Relaxed surfaces of Nb2B (I4/mcm)

Miller indices refer to the conventional cell with roughly a = 5.8 Å, c = 5.0 Å. A slab's termination, or an adsorbate's site, needn't be the most stable one. Unless it was free, the lattice is the bulk crystal's, which may come from another functional.

A (001) slab with H added as an adsorbate (6 B, 1 H and 12 Nb atoms), relaxed in RPBE with the first 11 atoms held:
19
Lattice="5.8269 0 0 0 5.8269 0 0 0 22.1997" pbc="T T F"
B 0 0 6.782
Nb 1.953 0.97 7.399
Nb 4.857 1.953 7.399
Nb 0.97 3.874 7.399
Nb 3.874 4.857 7.399
B 0 0 8.613
B 2.913 2.913 8.613
Nb 3.891 0.978 9.85
Nb 0.978 1.936 9.85
Nb 4.849 3.891 9.85
Nb 1.936 4.849 9.85
B 2.909 2.92 11.026
B 0.008 5.821 11.114
Nb 1.954 0.988 12.297
Nb 4.848 1.921 12.31
Nb 0.982 3.891 12.332
Nb 3.894 4.834 12.286
B 0.016 0.031 12.916
H 5.081 3.588 13.379

A (001) slab with H added as an adsorbate (6 B, 1 H and 12 Nb atoms), relaxed in RPBE with the first 11 atoms held:
19
Lattice="5.8269 0 0 0 5.8269 0 0 0 22.1997" pbc="T T F"
B 0 0 6.782
Nb 1.953 0.97 7.399
Nb 4.857 1.953 7.399
Nb 0.97 3.874 7.399
Nb 3.874 4.857 7.399
B 0 0 8.613
B 2.913 2.913 8.613
Nb 3.891 0.978 9.85
Nb 0.978 1.936 9.85
Nb 4.849 3.891 9.85
Nb 1.936 4.849 9.85
B 2.914 2.913 10.783
B 0 0 11.118
Nb 1.957 1.01 12.31
Nb 4.817 1.956 12.311
Nb 1.011 3.87 12.31
Nb 3.871 4.816 12.311
B 0.001 0 12.919
H 2.916 2.913 13.199

A (001) slab with H added as an adsorbate (6 B, 1 H and 12 Nb atoms), relaxed in RPBE with the first 11 atoms held:
19
Lattice="5.8269 0 0 0 5.8269 0 0 0 22.1997" pbc="T T F"
B 0 0 6.782
Nb 1.953 0.97 7.399
Nb 4.857 1.953 7.399
Nb 0.97 3.874 7.399
Nb 3.874 4.857 7.399
B 0 0 8.613
B 2.913 2.913 8.613
Nb 3.891 0.978 9.85
Nb 0.978 1.936 9.85
Nb 4.849 3.891 9.85
Nb 1.936 4.849 9.85
B 2.92 2.913 10.993
B 0.004 -0.001 11.158
Nb 1.971 1.004 12.307
Nb 4.866 1.966 12.282
Nb 1.029 3.881 12.298
Nb 3.846 4.855 12.28
B 0.013 0.029 12.98
H 5.468 4.736 13.582

A (001) slab with OH added as an adsorbate (6 B, 1 H, 12 Nb and 1 O atoms), relaxed in RPBE with the first 11 atoms held:
20
Lattice="5.8269 0 0 0 5.8269 0 0 0 22.1997" pbc="T T F"
B 0 0 6.782
Nb 1.953 0.97 7.399
Nb 4.857 1.953 7.399
Nb 0.97 3.874 7.399
Nb 3.874 4.857 7.399
B 0 0 8.613
B 2.913 2.913 8.613
Nb 3.891 0.978 9.85
Nb 0.978 1.936 9.85
Nb 4.849 3.891 9.85
Nb 1.936 4.849 9.85
B 2.907 2.926 11.049
B 0 5.813 11.125
Nb 1.986 0.956 12.24
Nb 0.982 3.903 12.305
Nb 3.934 4.794 12.343
Nb 4.791 1.868 12.381
B 0.073 0.087 12.924
O 5.015 3.456 13.774
H 5.157 3.536 14.728

A (001) slab (6 B and 12 Nb atoms), relaxed in RPBE with the first 11 atoms held:
18
Lattice="5.8269 0 0 0 5.8269 0 0 0 22.1997" pbc="T T F"
B 0 0 6.782
Nb 1.953 0.97 7.399
Nb 4.857 1.953 7.399
Nb 0.97 3.874 7.399
Nb 3.874 4.857 7.399
B 0 0 8.613
B 2.913 2.913 8.613
Nb 3.891 0.978 9.85
Nb 0.978 1.936 9.85
Nb 4.849 3.891 9.85
Nb 1.936 4.849 9.85
B 2.914 2.913 11.005
B 0.001 0 11.122
Nb 1.959 0.977 12.302
Nb 4.851 1.958 12.302
Nb 0.978 3.868 12.302
Nb 3.87 4.85 12.302
B 0.002 0 12.93
